Relaxed structures: C2/m Ni3Sn4(100) on P4/nmm WO3(001)

4 cells of Ni3Sn4(100) on 3 of WO3(001), with [001] along [100]; the film is strained by +2.0% and −1.6% in the plane and +0.0% along its normal. The learned potential PET-MAD placed the film on the substrate, for up to three pairs of terminations. DFT then relaxed up to 6 Å on each side of the interface, with the rest of the substrate held and the rest of the film rigid, and the same atoms of each slab alone.

The strained slab of C2/m Ni3Sn4(100) alone (24 Ni and 32 Sn atoms), relaxed in r2SCAN+rVV10:
56
Lattice="5.3025 0 0 0 15.9074 0 0 0 24" pbc="T T F"
Ni 4.557 3.306 6.748
Ni 4.558 7.283 6.748
Ni 4.557 11.26 6.748
Ni 4.558 15.242 6.748
Sn 0.579 1.32 7.341
Sn 0.575 5.294 7.341
Sn 0.575 9.272 7.341
Sn 0.572 13.25 7.341
Sn 2.753 3.307 8.385
Sn 2.752 7.283 8.383
Sn 2.752 11.26 8.382
Sn 2.752 15.236 8.383
Ni 0.095 3.306 9.15
Ni 0.096 7.283 9.149
Ni 0.095 11.26 9.149
Ni 0.096 15.237 9.149
Ni 1.649 1.318 9.756
Ni 1.649 5.294 9.756
Ni 1.649 9.271 9.756
Ni 1.649 13.248 9.755
Sn 4.227 1.317 10.309
Sn 4.227 5.295 10.309
Sn 4.226 9.272 10.309
Sn 4.226 13.248 10.309
Sn 1.297 3.306 11.484
Sn 1.297 7.283 11.484
Sn 1.297 11.26 11.483
Sn 1.297 15.236 11.484
Ni 2.711 1.317 12.311
Ni 2.711 5.294 12.311
Ni 2.711 9.271 12.311
Ni 2.711 13.248 12.311
Sn 4.115 3.307 13.18
Sn 4.115 7.284 13.18
Sn 4.115 11.261 13.18
Sn 4.115 15.238 13.18
Sn 1.228 1.319 14.355
Sn 1.228 5.296 14.355
Sn 1.228 9.272 14.355
Sn 1.228 13.249 14.355
Ni 3.819 1.32 14.816
Ni 3.819 5.297 14.816
Ni 3.819 9.274 14.816
Ni 3.819 13.251 14.816
Ni 0.084 3.307 15.518
Ni 0.084 7.284 15.518
Ni 0.084 11.261 15.518
Ni 0.084 15.238 15.518
Sn 2.675 3.308 16.327
Sn 2.675 7.285 16.327
Sn 2.675 11.261 16.327
Sn 2.675 15.238 16.327
Sn 4.93 1.322 17.247
Sn 4.93 5.299 17.247
Sn 4.93 9.276 17.247
Sn 4.93 13.253 17.247

The interface (24 Ni, 108 O, 32 Sn and 36 W atoms), relaxed in r2SCAN+rVV10:
200
Lattice="5.3025 0 0 0 15.9074 0 0 0 50.4" pbc="T T F"
O 0 2.65 7.644
O 0 7.953 7.644
O 0 13.255 7.644
W 0.006 2.653 9.329
W 0.006 7.956 9.329
W 0.006 13.258 9.329
O 1.351 1.299 9.604
O 3.949 1.298 9.606
O 1.346 4.006 9.594
O 3.942 3.998 9.594
O 1.351 6.601 9.604
O 3.949 6.601 9.606
O 1.346 9.309 9.594
O 3.942 9.301 9.594
O 1.351 11.904 9.604
O 3.949 11.903 9.606
O 1.346 14.611 9.594
O 3.942 14.603 9.594
W 2.656 0.001 10.02
W 2.656 5.304 10.02
W 2.656 10.606 10.02
O 5.3 2.655 11.652
O 2.653 5.3 11.738
O 5.3 7.958 11.652
O 2.653 10.602 11.738
O 5.3 13.26 11.652
O 2.653 15.905 11.738
W 0 2.651 13.407
W 0 7.954 13.407
W 0 13.256 13.407
O 1.326 1.326 13.663
O 3.977 1.326 13.663
O 1.326 3.977 13.663
O 3.977 3.977 13.663
O 1.326 6.628 13.663
O 3.977 6.628 13.663
O 1.326 9.279 13.663
O 3.977 9.279 13.663
O 1.326 11.931 13.663
O 3.977 11.931 13.663
O 1.326 14.582 13.663
O 3.977 14.582 13.663
W 2.651 0 13.92
W 2.651 5.303 13.92
W 2.651 10.605 13.92
O 0 2.651 15.574
O 0 7.954 15.574
O 0 13.256 15.574
O 2.651 0 15.673
O 2.651 5.303 15.673
O 2.651 10.605 15.673
W 0 2.651 17.327
W 0 7.954 17.327
W 0 13.256 17.327
O 1.326 1.326 17.584
O 3.977 1.326 17.584
O 1.326 3.977 17.584
O 3.977 3.977 17.584
O 1.326 6.628 17.584
O 3.977 6.628 17.584
O 1.326 9.279 17.584
O 3.977 9.279 17.584
O 1.326 11.931 17.584
O 3.977 11.931 17.584
O 1.326 14.582 17.584
O 3.977 14.582 17.584
W 2.651 0 17.84
W 2.651 5.303 17.84
W 2.651 10.605 17.84
O 0 2.651 19.494
O 0 7.954 19.494
O 0 13.256 19.494
O 2.651 0 19.593
O 2.651 5.303 19.593
O 2.651 10.605 19.593
W 0 2.651 21.247
W 0 7.954 21.247
W 0 13.256 21.247
O 1.326 1.326 21.504
O 3.977 1.326 21.504
O 1.326 3.977 21.504
O 3.977 3.977 21.504
O 1.326 6.628 21.504
O 3.977 6.628 21.504
O 1.326 9.279 21.504
O 3.977 9.279 21.504
O 1.326 11.931 21.504
O 3.977 11.931 21.504
O 1.326 14.582 21.504
O 3.977 14.582 21.504
W 2.651 0 21.761
W 2.651 5.303 21.761
W 2.651 10.605 21.761
O 0 2.651 23.415
O 0 7.954 23.415
O 0 13.256 23.415
O 2.651 0 23.514
O 2.651 5.303 23.514
O 2.651 10.605 23.514
W 0 2.651 25.168
W 0 7.954 25.168
W 0 13.256 25.168
O 1.326 1.326 25.424
O 3.977 1.326 25.424
O 1.326 3.977 25.424
O 3.977 3.977 25.424
O 1.326 6.628 25.424
O 3.977 6.628 25.424
O 1.326 9.279 25.424
O 3.977 9.279 25.424
O 1.326 11.931 25.424
O 3.977 11.931 25.424
O 1.326 14.582 25.424
O 3.977 14.582 25.424
W 2.656 -0.001 25.693
W 2.655 5.303 25.692
W 2.656 10.605 25.687
O 5.273 8.034 27.288
O 5.253 13.175 27.288
O 5.27 2.646 27.445
O 2.687 0.056 27.477
O 2.685 5.246 27.476
O 2.684 10.607 27.466
W 0.037 7.963 29.007
W 0.038 13.235 29.006
W 0.024 2.643 29.162
O 1.428 14.457 29.228
O 1.24 6.563 29.255
O 3.95 6.733 29.351
O 1.435 9.168 29.392
O 1.242 11.843 29.399
O 4.136 14.642 29.374
O 4.123 9.351 29.491
O 3.934 12.038 29.493
O 1.251 1.248 29.564
O 1.386 3.895 29.568
W 2.676 5.351 29.605
W 2.695 10.6 29.602
W 2.689 15.845 29.605
O 3.951 1.401 29.676
O 4.083 4.028 29.662
O 2.53 5.729 31.334
O 2.534 15.451 31.329
O 2.56 10.592 31.366
Sn 0.201 8.5 32.257
Sn 0.204 12.667 32.261
Sn 0.134 0.841 32.381
Sn 0.128 4.425 32.39
Ni 1.62 6.441 32.879
Ni 1.623 14.729 32.868
Ni 1.574 10.583 32.96
Ni 1.621 2.633 33.216
Sn 3.046 8.552 33.799
Sn 3.047 12.617 33.799
Sn 3.055 0.702 33.965
Sn 3.053 4.561 33.97
Sn 0.172 6.633 34.964
Sn 0.111 10.583 34.954
Sn 0.175 14.539 34.961
Sn 0.124 2.63 35.166
Ni 2.813 6.609 35.538
Ni 2.809 10.584 35.482
Ni 2.814 14.561 35.535
Ni 2.754 2.63 35.716
Ni 4.319 0.607 36.344
Ni 4.319 4.654 36.344
Ni 4.302 8.59 36.319
Ni 4.303 12.579 36.316
Sn 1.653 8.621 36.82
Sn 1.653 12.549 36.819
Sn 1.654 0.585 36.885
Sn 1.654 4.675 36.886
Sn 3.983 2.631 38.046
Sn 3.983 6.608 38.046
Sn 3.983 10.584 38.046
Sn 3.983 14.561 38.046
Ni 0.106 0.642 38.847
Ni 0.106 4.619 38.847
Ni 0.106 8.596 38.847
Ni 0.106 12.573 38.847
Sn 1.526 2.63 39.67
Sn 1.526 6.607 39.67
Sn 1.526 10.584 39.67
Sn 1.526 14.561 39.67
Sn 4.002 0.64 41.001
Sn 4.002 4.617 41.001
Sn 4.002 8.594 41.001
Sn 4.002 12.57 41.001
Ni 1.302 0.642 41.308
Ni 1.302 4.618 41.308
Ni 1.302 8.595 41.308
Ni 1.302 12.572 41.308
Ni 2.807 2.628 41.955
Ni 2.807 6.605 41.955
Ni 2.807 10.582 41.955
Ni 2.807 14.559 41.955
Sn 0.275 2.631 42.766
Sn 0.275 6.608 42.766
Sn 0.275 10.584 42.766
Sn 0.275 14.561 42.766

The strained slab of C2/m Ni3Sn4(100) alone (24 Ni and 32 Sn atoms), relaxed in r2SCAN+rVV10:
56
Lattice="5.3025 0 0 0 15.9074 0 0 0 24" pbc="T T F"
Sn 0.508 0.639 6.761
Sn 0.508 4.615 6.761
Sn 0.508 8.592 6.761
Sn 0.508 12.569 6.761
Ni 1.765 2.627 7.666
Ni 1.765 6.604 7.666
Ni 1.765 10.581 7.666
Ni 1.765 14.558 7.666
Sn 3.304 0.639 8.295
Sn 3.304 4.615 8.295
Sn 3.304 8.592 8.295
Sn 3.304 12.569 8.295
Sn 0.216 2.627 9.553
Sn 0.216 6.604 9.553
Sn 0.216 10.581 9.553
Sn 0.216 14.557 9.553
Ni 2.904 2.627 10.013
Ni 2.904 6.604 10.013
Ni 2.904 10.581 10.013
Ni 2.904 14.557 10.013
Ni 4.388 0.638 10.859
Ni 4.388 4.615 10.859
Ni 4.388 8.592 10.859
Ni 4.388 12.569 10.859
Sn 1.765 0.638 11.33
Sn 1.765 4.615 11.33
Sn 1.765 8.592 11.33
Sn 1.765 12.569 11.33
Sn 4.082 2.627 12.533
Sn 4.082 6.604 12.533
Sn 4.082 10.581 12.533
Sn 4.082 14.557 12.533
Ni 0.205 0.638 13.334
Ni 0.205 4.615 13.334
Ni 0.205 8.592 13.334
Ni 0.205 12.569 13.334
Sn 1.625 2.626 14.156
Sn 1.625 6.603 14.156
Sn 1.625 10.58 14.156
Sn 1.625 14.557 14.156
Sn 4.101 0.636 15.487
Sn 4.101 4.613 15.487
Sn 4.101 8.59 15.487
Sn 4.101 12.567 15.487
Ni 1.401 0.638 15.794
Ni 1.401 4.615 15.794
Ni 1.401 8.592 15.794
Ni 1.401 12.568 15.794
Ni 2.906 2.625 16.442
Ni 2.906 6.602 16.442
Ni 2.906 10.578 16.442
Ni 2.906 14.555 16.442
Sn 0.374 2.627 17.253
Sn 0.374 6.604 17.253
Sn 0.374 10.581 17.253
Sn 0.374 14.557 17.253

The interface (24 Ni, 108 O, 32 Sn and 36 W atoms), relaxed in r2SCAN+rVV10:
200
Lattice="5.3025 0 0 0 15.9074 0 0 0 50.4" pbc="T T F"
O 0 2.65 7.547
O 0 7.953 7.547
O 0 13.255 7.547
W 0.006 2.653 9.232
W 0.006 7.956 9.232
W 0.006 13.258 9.232
O 1.351 1.299 9.507
O 3.949 1.298 9.509
O 1.346 4.006 9.497
O 3.942 3.998 9.497
O 1.351 6.601 9.507
O 3.949 6.601 9.509
O 1.346 9.309 9.497
O 3.942 9.301 9.497
O 1.351 11.904 9.507
O 3.949 11.903 9.509
O 1.346 14.611 9.497
O 3.942 14.603 9.497
W 2.656 0.001 9.923
W 2.656 5.304 9.923
W 2.656 10.606 9.923
O 5.3 2.655 11.555
O 2.653 5.3 11.641
O 5.3 7.958 11.555
O 2.653 10.602 11.641
O 5.3 13.26 11.555
O 2.653 15.905 11.641
W 0 2.651 13.309
W 0 7.954 13.309
W 0 13.256 13.309
O 1.326 1.326 13.566
O 3.977 1.326 13.566
O 1.326 3.977 13.566
O 3.977 3.977 13.566
O 1.326 6.628 13.566
O 3.977 6.628 13.566
O 1.326 9.279 13.566
O 3.977 9.279 13.566
O 1.326 11.931 13.566
O 3.977 11.931 13.566
O 1.326 14.582 13.566
O 3.977 14.582 13.566
W 2.651 0 13.823
W 2.651 5.303 13.823
W 2.651 10.605 13.823
O 0 2.651 15.477
O 0 7.954 15.477
O 0 13.256 15.477
O 2.651 0 15.576
O 2.651 5.303 15.576
O 2.651 10.605 15.576
W 0 2.651 17.23
W 0 7.954 17.23
W 0 13.256 17.23
O 1.326 1.326 17.486
O 3.977 1.326 17.486
O 1.326 3.977 17.486
O 3.977 3.977 17.486
O 1.326 6.628 17.486
O 3.977 6.628 17.486
O 1.326 9.279 17.486
O 3.977 9.279 17.486
O 1.326 11.931 17.486
O 3.977 11.931 17.486
O 1.326 14.582 17.486
O 3.977 14.582 17.486
W 2.651 0 17.743
W 2.651 5.303 17.743
W 2.651 10.605 17.743
O 0 2.651 19.397
O 0 7.954 19.397
O 0 13.256 19.397
O 2.651 0 19.496
O 2.651 5.303 19.496
O 2.651 10.605 19.496
W 0 2.651 21.15
W 0 7.954 21.15
W 0 13.256 21.15
O 1.326 1.326 21.407
O 3.977 1.326 21.407
O 1.326 3.977 21.407
O 3.977 3.977 21.407
O 1.326 6.628 21.407
O 3.977 6.628 21.407
O 1.326 9.279 21.407
O 3.977 9.279 21.407
O 1.326 11.931 21.407
O 3.977 11.931 21.407
O 1.326 14.582 21.407
O 3.977 14.582 21.407
W 2.651 0 21.663
W 2.651 5.303 21.663
W 2.651 10.605 21.663
O 0 2.651 23.317
O 0 7.954 23.317
O 0 13.256 23.317
O 2.651 0 23.416
O 2.651 5.303 23.416
O 2.651 10.605 23.416
W 0 2.651 25.07
W 0 7.954 25.07
W 0 13.256 25.07
O 1.326 1.326 25.327
O 3.977 1.326 25.327
O 1.326 3.977 25.327
O 3.977 3.977 25.327
O 1.326 6.628 25.327
O 3.977 6.628 25.327
O 1.326 9.279 25.327
O 3.977 9.279 25.327
O 1.326 11.931 25.327
O 3.977 11.931 25.327
O 1.326 14.582 25.327
O 3.977 14.582 25.327
W 2.652 0.001 25.601
W 2.651 5.302 25.592
W 2.651 10.604 25.601
O 5.296 2.676 27.214
O 5.301 7.933 27.215
O 5.299 13.259 27.284
O 2.647 5.303 27.371
O 2.65 10.609 27.376
O 2.656 15.903 27.376
W 5.3 2.659 28.933
W 5.299 7.948 28.934
W 5.301 13.258 29.011
O 4.075 1.287 29.342
O 1.368 1.426 29.313
O 3.935 9.187 29.329
O 1.226 9.318 29.334
O 3.925 3.885 29.358
O 1.218 4.025 29.381
O 4.07 6.581 29.368
O 1.362 6.72 29.368
O 4.054 11.886 29.413
O 1.37 12.008 29.412
O 3.932 14.506 29.425
O 1.249 14.631 29.408
W 2.652 0.011 29.54
W 2.648 5.303 29.514
W 2.65 10.597 29.54
O 2.641 0.204 31.293
O 2.653 5.305 31.266
O 2.645 10.415 31.293
Sn 0.09 13.273 32.388
Sn 0.037 1.339 32.457
Sn 0.019 5.318 32.536
Sn 0.04 9.3 32.463
Ni 2.757 1.237 32.903
Ni 2.76 9.396 32.912
Ni 2.805 5.317 33.146
Ni 2.871 13.274 33.219
Ni 4.301 3.274 33.819
Ni 4.302 7.362 33.82
Ni 4.384 11.291 33.834
Ni 4.385 15.256 33.832
Sn 1.67 3.262 34.109
Sn 1.671 7.372 34.11
Sn 1.657 11.317 34.189
Sn 1.656 15.229 34.19
Sn 4.022 1.31 35.444
Sn 4.02 9.328 35.444
Sn 3.974 5.318 35.462
Sn 4.103 13.274 35.479
Ni 0.153 3.327 36.204
Ni 0.153 7.311 36.204
Ni 0.193 11.274 36.282
Ni 0.194 15.272 36.283
Sn 1.589 1.359 37.086
Sn 1.564 5.32 37.079
Sn 1.589 9.281 37.086
Sn 1.617 13.274 37.085
Sn 3.921 3.329 38.249
Sn 3.921 7.306 38.249
Sn 3.921 11.283 38.249
Sn 3.921 15.26 38.249
Ni 1.268 3.333 38.78
Ni 1.268 7.31 38.78
Ni 1.268 11.287 38.78
Ni 1.268 15.264 38.78
Ni 2.783 1.343 39.525
Ni 2.783 5.319 39.525
Ni 2.783 9.296 39.525
Ni 2.783 13.273 39.525
Sn 0.144 1.342 40.076
Sn 0.144 5.319 40.076
Sn 0.144 9.296 40.076
Sn 0.144 13.273 40.076
Sn 2.384 3.333 41.305
Sn 2.384 7.31 41.305
Sn 2.384 11.286 41.305
Sn 2.384 15.263 41.305
Ni 3.881 1.345 41.938
Ni 3.881 5.322 41.938
Ni 3.881 9.299 41.938
Ni 3.881 13.276 41.938
Sn 5.135 3.335 42.853
Sn 5.135 7.312 42.853
Sn 5.135 11.289 42.853
Sn 5.135 15.266 42.853

The strained slab of C2/m Ni3Sn4(100) alone (24 Ni and 32 Sn atoms), relaxed in r2SCAN+rVV10:
56
Lattice="5.3025 0 0 0 15.9074 0 0 0 24" pbc="T T F"
Sn 0.015 1.349 6.871
Sn 0.016 5.326 6.871
Sn 0.016 9.303 6.871
Sn 0.015 13.28 6.871
Ni 2.782 1.349 7.562
Ni 2.782 5.326 7.562
Ni 2.782 9.303 7.562
Ni 2.782 13.28 7.562
Ni 4.287 3.337 8.21
Ni 4.287 7.314 8.21
Ni 4.287 11.291 8.21
Ni 4.287 15.268 8.21
Sn 1.613 3.337 8.521
Sn 1.613 7.314 8.521
Sn 1.613 11.291 8.521
Sn 1.613 15.268 8.521
Sn 4.031 1.349 9.87
Sn 4.031 5.326 9.87
Sn 4.031 9.303 9.87
Sn 4.031 13.279 9.87
Ni 0.165 3.337 10.637
Ni 0.165 7.314 10.637
Ni 0.165 11.291 10.637
Ni 0.165 15.268 10.637
Sn 1.586 1.349 11.478
Sn 1.586 5.326 11.478
Sn 1.586 9.303 11.478
Sn 1.586 13.28 11.478
Sn 3.923 3.335 12.65
Sn 3.923 7.312 12.65
Sn 3.923 11.289 12.65
Sn 3.923 15.265 12.65
Ni 1.271 3.339 13.181
Ni 1.271 7.316 13.181
Ni 1.271 11.292 13.181
Ni 1.271 15.269 13.181
Ni 2.786 1.348 13.926
Ni 2.786 5.325 13.926
Ni 2.786 9.302 13.926
Ni 2.786 13.279 13.926
Sn 0.146 1.348 14.476
Sn 0.146 5.325 14.476
Sn 0.146 9.302 14.476
Sn 0.146 13.279 14.476
Sn 2.386 3.339 15.706
Sn 2.386 7.315 15.706
Sn 2.386 11.292 15.706
Sn 2.386 15.269 15.706
Ni 3.883 1.351 16.338
Ni 3.883 5.328 16.338
Ni 3.883 9.305 16.338
Ni 3.883 13.281 16.338
Sn 5.137 3.341 17.254
Sn 5.137 7.318 17.254
Sn 5.137 11.295 17.254
Sn 5.137 15.272 17.254
